Relaxed structures from a DFT study of the etch step Cl2(g) → 2 Cl (each on 1 Co and 1 Si) (Cl2 breaking its Cl-Cl bond) on bare CoSi2(111), ending in a Si-Co-Si trilayer

They can include metastable forms and reference structures, such as a clean host or a free molecule. Learned potentials proposed many of the starting structures, and made any amorphous part.

A slab (Cl2Co27Si54), relaxed in r2SCAN+rVV10 with the first 27 atoms held:
83
Lattice="11.2586 0 0 -5.6293 9.7502 0 0 0 25" pbc="T T F"
Si 0 0 6
Si 3.753 0 6
Si 7.506 0 6
Si -1.876 3.25 6
Si 1.876 3.25 6
Si 5.629 3.25 6
Si -3.753 6.5 6
Si 0 6.5 6
Si 3.753 6.5 6
Co 0 2.167 6.766
Co 3.753 2.167 6.766
Co 7.506 2.167 6.766
Co -1.876 5.417 6.766
Co 1.876 5.417 6.766
Co 5.629 5.417 6.766
Co -3.753 8.667 6.766
Co 0 8.667 6.766
Co 3.753 8.667 6.766
Si 1.876 1.083 7.532
Si 5.629 1.083 7.532
Si 9.382 1.083 7.532
Si 0 4.333 7.532
Si 3.753 4.333 7.532
Si 7.506 4.333 7.532
Si -1.876 7.583 7.532
Si 1.876 7.583 7.532
Si 5.629 7.583 7.532
Si 0.008 2.165 9.042
Si 3.754 2.164 9.042
Si 7.511 2.166 9.044
Si -1.872 5.415 9.042
Si 1.881 5.41 9.042
Si 5.634 5.414 9.042
Si -3.749 8.664 9.041
Si 0.002 8.663 9.044
Si 3.76 8.663 9.044
Co 1.881 1.08 9.845
Co 5.63 1.082 9.842
Co 9.391 1.082 9.842
Co 0.005 4.33 9.844
Co 3.757 4.33 9.844
Co 7.51 4.332 9.843
Co -1.873 7.581 9.844
Co 1.881 7.576 9.84
Co 5.635 7.58 9.844
Si -1.872 3.249 10.632
Si 1.881 3.246 10.635
Si 5.634 3.249 10.633
Si -3.748 6.498 10.637
Si 0.003 6.497 10.632
Si 3.759 6.496 10.633
Si -5.622 9.747 10.638
Si -1.874 9.747 10.637
Si 1.881 9.747 10.608
Si 1.886 1.077 12.141
Si 5.633 1.078 12.138
Si 9.397 1.079 12.138
Si 0.01 4.327 12.14
Si 3.762 4.327 12.139
Si 7.515 4.331 12.137
Si -1.869 7.577 12.139
Si 1.887 7.571 12.135
Si 5.641 7.577 12.139
Co -1.868 3.246 12.929
Co 1.885 3.245 12.932
Co 5.637 3.246 12.929
Co -3.745 6.495 12.936
Co 0.008 6.494 12.929
Co 3.762 6.494 12.93
Co -5.62 9.745 12.937
Co -1.87 9.744 12.936
Co 1.885 9.743 12.891
Si 0.004 2.164 13.592
Si 3.759 2.163 13.594
Si 7.511 2.162 13.562
Si -1.873 5.414 13.589
Si 1.882 5.413 13.59
Si 5.635 5.413 13.59
Si -3.748 8.661 13.595
Si 0.008 8.664 13.572
Si 3.756 8.664 13.573
Cl 6.439 0.657 16.814
Cl 8.43 0.556 16.855
